Relaxed structures: amorphous Tm0.9Ti0.1O1.55 on GaN

The learned potential PET-MAD made the insulator by melting and quenching. DFT then relaxed each cell, the stacks only partly.

A periodic stack with two interfaces, and hydrogen caps where the channel is cut (Ga120H18N120O71Ti4Tm36), relaxed in r2SCAN:
369
Lattice="9.5674 5.5237 0 -9.5674 5.5237 0 0 0 44.9708" pbc="T T T"
Ga 1.579 2.727 0.005
Ga 4.716 2.758 0.039
Ga -3.169 5.542 0.025
Ga 6.419 5.477 0.044
Ga -1.597 2.75 0.051
Ga -6.364 5.459 0.056
Ga 3.233 5.519 0.064
Ga 4.819 8.246 0.051
Ga 0.006 10.999 0.103
N -1.557 4.622 0.618
N 1.638 4.578 0.63
N -3.178 7.391 0.586
N 0.038 7.361 0.632
N -0.005 1.825 0.663
N -4.73 4.569 0.651
N 4.802 4.587 0.678
N -6.41 7.317 0.668
N 6.403 7.329 0.671
N 3.222 7.352 0.662
N -1.594 10.076 0.681
N 1.614 10.089 0.678
Ga 0.001 1.84 2.605
Ga -4.775 4.599 2.604
Ga -1.587 4.609 2.584
Ga 1.599 4.6 2.592
Ga 4.787 4.602 2.611
Ga -6.386 7.359 2.603
Ga -3.182 7.376 2.565
Ga 0.004 7.37 2.574
Ga 3.187 7.368 2.6
Ga 6.381 7.359 2.61
Ga -1.599 10.115 2.608
Ga 1.598 10.117 2.603
N 0 0 3.237
N -4.784 2.762 3.237
N -1.595 2.762 3.237
N 1.595 2.762 3.237
N 4.784 2.762 3.237
N -6.378 5.524 3.237
N -3.189 5.524 3.237
N 0 5.524 3.237
N 3.189 5.524 3.237
N 6.378 5.524 3.237
N -1.595 8.286 3.237
N 1.595 8.286 3.237
Ga 0 0 5.194
Ga -4.784 2.762 5.194
Ga -1.595 2.762 5.194
Ga 1.595 2.762 5.194
Ga 4.784 2.762 5.194
Ga -6.378 5.524 5.194
Ga -3.189 5.524 5.194
Ga 0 5.524 5.194
Ga 3.189 5.524 5.194
Ga 6.378 5.524 5.194
Ga -1.595 8.286 5.194
Ga 1.595 8.286 5.194
N -3.189 1.841 5.835
N 0 1.841 5.835
N 3.189 1.841 5.835
N -7.973 4.603 5.835
N -4.784 4.603 5.835
N -1.595 4.603 5.835
N 1.595 4.603 5.835
N 4.784 4.603 5.835
N 7.973 4.603 5.835
N -3.189 7.365 5.835
N 0 7.365 5.835
N 3.189 7.365 5.835
Ga -3.189 1.841 7.792
Ga 0 1.841 7.792
Ga 3.189 1.841 7.792
Ga -7.973 4.603 7.792
Ga -4.784 4.603 7.792
Ga -1.595 4.603 7.792
Ga 1.595 4.603 7.792
Ga 4.784 4.603 7.792
Ga 7.973 4.603 7.792
Ga -3.189 7.365 7.792
Ga 0 7.365 7.792
Ga 3.189 7.365 7.792
N 0 0 8.432
N -4.784 2.762 8.432
N -1.595 2.762 8.432
N 1.595 2.762 8.432
N 4.784 2.762 8.432
N -6.378 5.524 8.432
N -3.189 5.524 8.432
N 0 5.524 8.432
N 3.189 5.524 8.432
N 6.378 5.524 8.432
N -1.595 8.286 8.432
N 1.595 8.286 8.432
Ga 0 0 10.389
Ga -4.784 2.762 10.389
Ga -1.595 2.762 10.389
Ga 1.595 2.762 10.389
Ga 4.784 2.762 10.389
Ga -6.378 5.524 10.389
Ga -3.189 5.524 10.389
Ga 0 5.524 10.389
Ga 3.189 5.524 10.389
Ga 6.378 5.524 10.389
Ga -1.595 8.286 10.389
Ga 1.595 8.286 10.389
N -3.189 1.841 11.029
N 0 1.841 11.029
N 3.189 1.841 11.029
N -7.973 4.603 11.029
N -4.784 4.603 11.029
N -1.595 4.603 11.029
N 1.595 4.603 11.029
N 4.784 4.603 11.029
N 7.973 4.603 11.029
N -3.189 7.365 11.029
N 0 7.365 11.029
N 3.189 7.365 11.029
H -3.189 1.841 12.049
H 0 1.841 12.049
H 3.189 1.841 12.049
H -7.973 4.603 12.049
H -1.595 4.603 12.049
H 4.784 4.603 12.049
H -3.189 7.365 12.049
H 0 7.365 12.049
H 3.189 7.365 12.049
H -3.189 1.841 16.009
H 0 1.841 16.009
H 3.189 1.841 16.009
H -7.973 4.603 16.009
H -1.595 4.603 16.009
H 4.784 4.603 16.009
H -3.189 7.365 16.009
H 0 7.365 16.009
H 3.189 7.365 16.009
N -3.189 1.841 17.029
N 0 1.841 17.029
N 3.189 1.841 17.029
N -7.973 4.603 17.029
N -4.784 4.603 17.029
N -1.595 4.603 17.029
N 1.595 4.603 17.029
N 4.784 4.603 17.029
N 7.973 4.603 17.029
N -3.189 7.365 17.029
N 0 7.365 17.029
N 3.189 7.365 17.029
Ga 0 0 17.669
Ga -4.784 2.762 17.669
Ga -1.595 2.762 17.669
Ga 1.595 2.762 17.669
Ga 4.784 2.762 17.669
Ga -6.378 5.524 17.669
Ga -3.189 5.524 17.669
Ga 0 5.524 17.669
Ga 3.189 5.524 17.669
Ga 6.378 5.524 17.669
Ga -1.595 8.286 17.669
Ga 1.595 8.286 17.669
N 0 0 19.626
N -4.784 2.762 19.626
N -1.595 2.762 19.626
N 1.595 2.762 19.626
N 4.784 2.762 19.626
N -6.378 5.524 19.626
N -3.189 5.524 19.626
N 0 5.524 19.626
N 3.189 5.524 19.626
N 6.378 5.524 19.626
N -1.595 8.286 19.626
N 1.595 8.286 19.626
Ga -3.189 1.841 20.266
Ga 0 1.841 20.266
Ga 3.189 1.841 20.266
Ga -7.973 4.603 20.266
Ga -4.784 4.603 20.266
Ga -1.595 4.603 20.266
Ga 1.595 4.603 20.266
Ga 4.784 4.603 20.266
Ga 7.973 4.603 20.266
Ga -3.189 7.365 20.266
Ga 0 7.365 20.266
Ga 3.189 7.365 20.266
N -3.189 1.841 22.223
N 0 1.841 22.223
N 3.189 1.841 22.223
N -7.973 4.603 22.223
N -4.784 4.603 22.223
N -1.595 4.603 22.223
N 1.595 4.603 22.223
N 4.784 4.603 22.223
N 7.973 4.603 22.223
N -3.189 7.365 22.223
N 0 7.365 22.223
N 3.189 7.365 22.223
Ga 0 0 22.863
Ga -4.784 2.762 22.863
Ga -1.595 2.762 22.863
Ga 1.595 2.762 22.863
Ga 4.784 2.762 22.863
Ga -6.378 5.524 22.863
Ga -3.189 5.524 22.863
Ga 0 5.524 22.863
Ga 3.189 5.524 22.863
Ga 6.378 5.524 22.863
Ga -1.595 8.286 22.863
Ga 1.595 8.286 22.863
N 0 0 24.82
N -4.784 2.762 24.82
N -1.595 2.762 24.82
N 1.595 2.762 24.82
N 4.784 2.762 24.82
N -6.378 5.524 24.82
N -3.189 5.524 24.82
N 0 5.524 24.82
N 3.189 5.524 24.82
N 6.378 5.524 24.82
N -1.595 8.286 24.82
N 1.595 8.286 24.82
Ga -1.616 4.593 25.438
Ga 1.621 4.597 25.431
Ga -0.008 7.399 25.443
Ga -0.008 1.84 25.456
Ga -4.787 4.604 25.47
Ga 4.791 4.606 25.486
Ga 7.964 4.61 25.454
Ga -6.374 7.364 25.457
Ga -3.197 7.375 25.491
Ga 3.192 7.372 25.462
Ga 6.369 7.363 25.493
Ga 1.588 10.128 25.484
N -3.22 1.87 27.44
N -0.044 1.86 27.387
N 3.155 1.859 27.38
N -4.791 4.638 27.399
N -1.607 4.626 27.429
N 1.618 4.63 27.402
N 4.78 4.632 27.422
N 7.934 4.627 27.368
N -3.223 7.406 27.439
N -0.054 7.405 27.433
N 3.176 7.403 27.381
N 1.542 10.125 27.431
Ga 0.014 5.55 27.698
Ga 1.559 2.75 28.002
Ga -6.407 5.549 28.033
Ga 9.494 5.543 28.01
Ga -4.827 2.808 28.078
Ga -1.623 2.765 28.083
Ga 4.718 2.796 28.082
Ga 6.37 5.536 28.105
Ga -3.226 5.565 28.066
Ga 3.225 5.602 28.08
Ga 1.594 8.265 28.087
Ga -1.654 8.364 28.1
O 1.43 2.803 29.813
O -6.479 5.422 29.828
O 4.525 2.805 29.903
O -4.867 2.89 29.903
O -1.582 2.904 29.919
O -3.121 5.633 29.901
O 6.588 5.636 29.917
O 9.322 5.573 29.861
O 3.294 5.67 29.882
O 1.547 8.097 29.89
O -1.843 8.638 29.916
Tm 1.376 10.012 30.812
Tm 2.889 3.883 30.874
Tm -3.361 7.532 31.017
Tm 0.047 1.822 31.102
Tm -1.261 4.8 31.072
Tm 6.16 7.407 31.094
Ti 7.734 4.627 31.206
Tm -5.026 4.664 31.184
O 1.005 5.294 31.416
Tm 2.616 7.053 31.515
O -3.14 3.876 32.118
O -0.353 9.438 32.123
O 6.356 3.882 32.218
O -8.124 6.252 32.225
O -1.815 6.524 32.233
O 2.822 9.269 32.221
O 7.764 6.368 32.276
O 4.623 6.574 32.334
O -4.584 6.396 32.497
O -0.429 3.386 32.562
O 2.953 3.786 33.03
Tm 0.986 4.731 33.543
O 1.567 6.837 33.584
Tm -0.537 7.785 33.597
Tm -2.943 5.317 33.734
Tm 5.545 5.339 33.782
Tm -7.706 5.074 33.923
Tm -5.412 7.755 33.922
Tm -1.2 2.142 34.14
O -0.887 5.788 34.539
O -1.984 8.7 34.917
O 0.21 0.794 35.042
O -5.995 3.894 35.023
O 0.708 9.085 34.998
O -2.557 3.59 35.101
O -6.728 6.705 35.117
O 4.911 3.733 35.204
O 6.98 6.26 35.189
O -4.024 6.348 35.335
O 4.224 6.465 35.32
O 0.315 3.509 35.417
Tm 2.404 7.711 35.353
Tm -0.972 10.296 35.84
Tm -3.878 2.294 36.236
Tm -1.165 4.785 36.407
Tm 1.37 1.947 36.475
Tm -5.684 5.332 36.492
Tm -3.027 7.806 36.479
Tm 4.138 4.866 36.785
O -1.301 6.82 37.321
O 2.185 6.953 37.443
O -7.581 5.591 37.507
O -5.168 3.473 37.651
O 2.722 3.468 37.73
O -2.659 3.602 37.818
O 5.554 3.638 37.874
O 8.321 4.91 37.934
O 5.236 6.378 37.969
O -4.378 6.09 38.203
O -0.001 4.644 38.337
O 0.571 2.136 38.57
Tm 0.402 6.869 38.615
Ti -4.053 4.411 38.911
Ti 1.523 3.793 39.099
Tm -8.995 5.333 39.065
Tm 3.653 7.355 39.093
Tm -1.298 2.949 39.315
Tm 6.578 5.14 39.259
Tm -5.01 7.917 39.339
O 0.537 8.687 39.844
O 1.885 5.606 39.917
O -5.31 3.643 40.118
O -1.478 0.989 40.238
O -2.78 4.301 40.438
O -3.468 8.909 40.437
O 2.757 3.084 40.463
O 4.89 6.254 40.634
O 0.047 3.611 40.895
O -4.813 6.481 40.992
O -8.307 5.815 41.067
Tm 1.86 4.64 41.94
Tm -0.335 1.49 42.025
Tm -4.698 4.438 41.989
Tm -6.678 6.965 42.016
Tm 0.371 9.206 42.01
Tm -1.429 4.625 42.178
Tm -3.373 7.775 42.185
Ti 4.927 6.352 42.415
O -1.431 8.246 43.022
O 1.47 2.681 43.105
O 0.253 5.454 43.116
O -3.128 5.607 43.102
O 3.405 5.566 43.148
O 4.935 8.081 43.134
O 1.737 8.245 43.111
O 4.452 2.693 43.197
O -1.608 2.831 43.178
O -6.194 5.297 43.215
O 6.289 5.477 43.155
O -0.152 10.888 43.277
Ga -1.523 8.279 44.889
Ga 1.649 8.264 44.905
Ga 0.073 5.544 44.962

A periodic stack with two interfaces, and hydrogen caps where the channel is cut (Ga120H18N120O71Ti4Tm36), relaxed in r2SCAN:
369
Lattice="9.5674 5.5237 0 -9.5674 5.5237 0 0 0 45.0471" pbc="T T T"
Ga -1.647 2.872 0.006
Ga 4.845 2.864 0.006
Ga 6.457 5.619 0.043
Ga 4.814 8.255 0.059
Ga -3.148 5.567 0.386
N -0.016 1.88 0.577
N -7.933 4.625 0.582
N 1.589 4.603 0.636
N -6.305 7.389 0.626
N -3.142 7.424 0.646
N 0.053 7.406 0.628
N 3.178 7.374 0.624
N -1.528 10.156 0.645
N -3.165 1.897 0.73
N -4.744 4.61 0.662
N -1.535 4.686 0.7
N 4.835 4.681 0.652
Ga -0.003 1.84 2.547
Ga 1.589 10.124 2.549
Ga -3.186 1.845 2.628
Ga 3.196 1.846 2.577
Ga -4.798 4.593 2.635
Ga -1.563 4.6 2.643
Ga 1.593 4.603 2.572
Ga 4.787 4.623 2.589
Ga 7.988 4.612 2.576
Ga -3.183 7.399 2.629
Ga 0.013 7.37 2.568
Ga 3.175 7.362 2.569
N 0 0 3.237
N -4.784 2.762 3.237
N -1.595 2.762 3.237
N 1.595 2.762 3.237
N 4.784 2.762 3.237
N -6.378 5.524 3.237
N -3.189 5.524 3.237
N 0 5.524 3.237
N 3.189 5.524 3.237
N 6.378 5.524 3.237
N -1.595 8.286 3.237
N 1.595 8.286 3.237
Ga 0 0 5.194
Ga -4.784 2.762 5.194
Ga -1.595 2.762 5.194
Ga 1.595 2.762 5.194
Ga 4.784 2.762 5.194
Ga -6.378 5.524 5.194
Ga -3.189 5.524 5.194
Ga 0 5.524 5.194
Ga 3.189 5.524 5.194
Ga 6.378 5.524 5.194
Ga -1.595 8.286 5.194
Ga 1.595 8.286 5.194
N -3.189 1.841 5.835
N 0 1.841 5.835
N 3.189 1.841 5.835
N -7.973 4.603 5.835
N -4.784 4.603 5.835
N -1.595 4.603 5.835
N 1.595 4.603 5.835
N 4.784 4.603 5.835
N 7.973 4.603 5.835
N -3.189 7.365 5.835
N 0 7.365 5.835
N 3.189 7.365 5.835
Ga -3.189 1.841 7.792
Ga 0 1.841 7.792
Ga 3.189 1.841 7.792
Ga -7.973 4.603 7.792
Ga -4.784 4.603 7.792
Ga -1.595 4.603 7.792
Ga 1.595 4.603 7.792
Ga 4.784 4.603 7.792
Ga 7.973 4.603 7.792
Ga -3.189 7.365 7.792
Ga 0 7.365 7.792
Ga 3.189 7.365 7.792
N 0 0 8.432
N -4.784 2.762 8.432
N -1.595 2.762 8.432
N 1.595 2.762 8.432
N 4.784 2.762 8.432
N -6.378 5.524 8.432
N -3.189 5.524 8.432
N 0 5.524 8.432
N 3.189 5.524 8.432
N 6.378 5.524 8.432
N -1.595 8.286 8.432
N 1.595 8.286 8.432
Ga 0 0 10.389
Ga -4.784 2.762 10.389
Ga -1.595 2.762 10.389
Ga 1.595 2.762 10.389
Ga 4.784 2.762 10.389
Ga -6.378 5.524 10.389
Ga -3.189 5.524 10.389
Ga 0 5.524 10.389
Ga 3.189 5.524 10.389
Ga 6.378 5.524 10.389
Ga -1.595 8.286 10.389
Ga 1.595 8.286 10.389
N -3.189 1.841 11.029
N 0 1.841 11.029
N 3.189 1.841 11.029
N -7.973 4.603 11.029
N -4.784 4.603 11.029
N -1.595 4.603 11.029
N 1.595 4.603 11.029
N 4.784 4.603 11.029
N 7.973 4.603 11.029
N -3.189 7.365 11.029
N 0 7.365 11.029
N 3.189 7.365 11.029
H -3.189 1.841 12.049
H 0 1.841 12.049
H 3.189 1.841 12.049
H -7.973 4.603 12.049
H -1.595 4.603 12.049
H 4.784 4.603 12.049
H -3.189 7.365 12.049
H 0 7.365 12.049
H 3.189 7.365 12.049
H -3.189 1.841 16.009
H 0 1.841 16.009
H 3.189 1.841 16.009
H -7.973 4.603 16.009
H -1.595 4.603 16.009
H 4.784 4.603 16.009
H -3.189 7.365 16.009
H 0 7.365 16.009
H 3.189 7.365 16.009
N -3.189 1.841 17.029
N 0 1.841 17.029
N 3.189 1.841 17.029
N -7.973 4.603 17.029
N -4.784 4.603 17.029
N -1.595 4.603 17.029
N 1.595 4.603 17.029
N 4.784 4.603 17.029
N 7.973 4.603 17.029
N -3.189 7.365 17.029
N 0 7.365 17.029
N 3.189 7.365 17.029
Ga 0 0 17.669
Ga -4.784 2.762 17.669
Ga -1.595 2.762 17.669
Ga 1.595 2.762 17.669
Ga 4.784 2.762 17.669
Ga -6.378 5.524 17.669
Ga -3.189 5.524 17.669
Ga 0 5.524 17.669
Ga 3.189 5.524 17.669
Ga 6.378 5.524 17.669
Ga -1.595 8.286 17.669
Ga 1.595 8.286 17.669
N 0 0 19.626
N -4.784 2.762 19.626
N -1.595 2.762 19.626
N 1.595 2.762 19.626
N 4.784 2.762 19.626
N -6.378 5.524 19.626
N -3.189 5.524 19.626
N 0 5.524 19.626
N 3.189 5.524 19.626
N 6.378 5.524 19.626
N -1.595 8.286 19.626
N 1.595 8.286 19.626
Ga -3.189 1.841 20.266
Ga 0 1.841 20.266
Ga 3.189 1.841 20.266
Ga -7.973 4.603 20.266
Ga -4.784 4.603 20.266
Ga -1.595 4.603 20.266
Ga 1.595 4.603 20.266
Ga 4.784 4.603 20.266
Ga 7.973 4.603 20.266
Ga -3.189 7.365 20.266
Ga 0 7.365 20.266
Ga 3.189 7.365 20.266
N -3.189 1.841 22.223
N 0 1.841 22.223
N 3.189 1.841 22.223
N -7.973 4.603 22.223
N -4.784 4.603 22.223
N -1.595 4.603 22.223
N 1.595 4.603 22.223
N 4.784 4.603 22.223
N 7.973 4.603 22.223
N -3.189 7.365 22.223
N 0 7.365 22.223
N 3.189 7.365 22.223
Ga 0 0 22.863
Ga -4.784 2.762 22.863
Ga -1.595 2.762 22.863
Ga 1.595 2.762 22.863
Ga 4.784 2.762 22.863
Ga -6.378 5.524 22.863
Ga -3.189 5.524 22.863
Ga 0 5.524 22.863
Ga 3.189 5.524 22.863
Ga 6.378 5.524 22.863
Ga -1.595 8.286 22.863
Ga 1.595 8.286 22.863
N 0 0 24.82
N -4.784 2.762 24.82
N -1.595 2.762 24.82
N 1.595 2.762 24.82
N 4.784 2.762 24.82
N -6.378 5.524 24.82
N -3.189 5.524 24.82
N 0 5.524 24.82
N 3.189 5.524 24.82
N 6.378 5.524 24.82
N -1.595 8.286 24.82
N 1.595 8.286 24.82
Ga -3.192 7.357 25.444
Ga -0.005 7.359 25.442
Ga -0.006 1.847 25.494
Ga 3.176 1.836 25.458
Ga -4.778 4.601 25.479
Ga -1.609 4.592 25.478
Ga 1.6 4.587 25.457
Ga 4.787 4.607 25.456
Ga 7.972 4.604 25.456
Ga 3.181 7.37 25.465
Ga 6.378 7.36 25.489
Ga 1.591 10.121 25.466
N -1.639 4.546 27.429
N 1.607 4.527 27.407
N -4.775 4.567 27.439
N 4.77 4.591 27.397
N -6.424 7.313 27.401
N -3.223 7.334 27.372
N -0.053 7.298 27.372
N 3.134 7.365 27.419
N -1.595 10.101 27.394
N 1.57 10.089 27.413
N -0.033 1.835 27.468
N 6.346 7.315 27.455
Ga -0.007 5.442 27.959
Ga -6.386 5.472 28.031
Ga 3.17 5.514 28.001
Ga 4.747 8.243 28.049
Ga -4.819 8.251 27.96
Ga -1.636 8.252 27.976
Ga -0.017 11.022 28.043
Ga 1.584 2.697 28.119
Ga -3.189 5.524 28.104
Ga 6.374 5.454 28.087
Ga 1.494 8.25 28.055
Ga -1.653 2.72 28.154
O 4.633 2.737 29.77
O 0.036 5.22 29.777
O 3.144 5.596 29.846
O -1.714 8.222 29.821
O -6.376 5.357 29.87
O 6.55 5.357 29.919
O -3.238 5.676 29.948
O 1.202 8.041 29.87
O 4.667 8.16 29.94
O 0.06 11.007 29.893
O -1.757 2.645 30.025
O 1.62 2.571 30.074
Tm -0.361 6.911 30.944
Tm 3.344 3.862 30.954
Tm 2.88 7.396 30.998
Tm -0.179 3.62 31.103
Tm -4.701 4.583 31.083
Tm -7.899 6.041 31.072
Tm -1.42 10.005 31.123
Tm 6.227 7.083 31.166
Tm -3.504 7.523 31.15
O 2.968 9.297 32.218
O -1.708 7.962 32.347
O -4.605 6.198 32.411
O 4.319 6.583 32.448
O -3.606 3.286 32.521
O 4.846 3.403 32.466
O 1.807 3.936 32.468
O -0.872 5.159 32.525
O 0.37 10.505 32.503
O 7.082 5.674 32.629
O 1.118 7.357 32.592
O -0.329 2.333 32.979
Ti 1.28 9.084 33.279
Ti 1.22 2.902 33.794
Tm 5.191 5.069 33.8
O 2.296 1.41 33.944
Tm -2.039 3.697 33.946
Tm 4.195 8.267 33.946
Tm -0.712 6.731 34.081
Tm -5.188 7.377 34.061
Tm 8.522 5.626 34.376
O -0.255 8.901 34.447
O 2.362 9.239 34.776
O -2.118 5.501 35.122
O -3.809 3.301 35.221
O 4.182 3.718 35.256
O 4.185 6.503 35.308
O -1.516 2.049 35.391
O 0.993 3.784 35.351
O 6.675 5.046 35.36
O -5.044 6.153 35.772
O 0.678 6.621 35.887
O -9.295 5.555 36.086
Tm -7.125 5.723 36.093
Tm 2.535 5.303 36.222
Tm 6.193 6.996 36.413
Tm 0.673 8.827 36.395
Tm -3.588 4.902 36.602
Tm 0.036 2.421 36.953
Tm 5.488 3.794 37.076
O 1.996 1.779 37.375
O 2.343 9.673 37.505
O -0.886 8.314 37.783
O -4.385 2.769 37.937
O 3.568 4.396 37.951
Tm -0.2 6.207 37.959
O -2.201 5.326 38.12
O 6.478 5.413 38.066
O 2.152 6.604 38.155
O 0.388 4.165 38.287
O -1.535 2.345 38.402
O -4.357 7.62 38.388
Tm 3.273 8.432 38.876
Tm 3.132 2.265 39.007
Tm -1.103 9.83 39.328
Ti 2.913 5.415 39.537
Tm 6.326 7.067 39.502
Ti -1.079 3.872 39.634
Tm -2.93 6.676 39.712
O 4.259 6.483 40.115
O -0.881 5.809 40.203
O 0.587 9.165 40.431
O -2.77 3.432 40.521
O -2.069 8.432 40.526
O 2.976 3.811 40.559
O -7.026 6.458 40.578
O 7.563 5.753 40.729
O 1.742 6.217 40.81
O -0.098 3.086 40.913
O -5.918 3.585 40.909
O -4.123 6.27 41.348
Tm -0.159 7.411 41.706
Tm -7.735 4.766 41.773
Tm -4.104 4.232 42.016
Tm 1.324 4.394 42.082
Tm 3.303 7.209 42.134
Tm -1.174 1.564 42.238
Tm 6.692 4.039 42.216
Tm -5.912 7.369 42.183
O 1.625 8.318 43.031
O 0.245 0.162 43.084
O 1.864 2.681 43.218
O 5.088 3.066 43.238
O 3.022 5.426 43.218
O -6.074 5.486 43.201
O 0.024 5.719 43.157
O -1.449 8.385 43.199
O -1.981 3.213 43.296
O 6.845 5.822 43.317
O 4.74 8.211 43.3
Ga 0.044 0.028 44.929
Ga 1.619 8.309 44.93
Ga 1.632 2.758 45.035
Ga -6.326 5.538 45.03
Ga 3.194 5.507 45.028
Ga 0.037 5.588 44.982
Ga -1.514 8.329 45.029
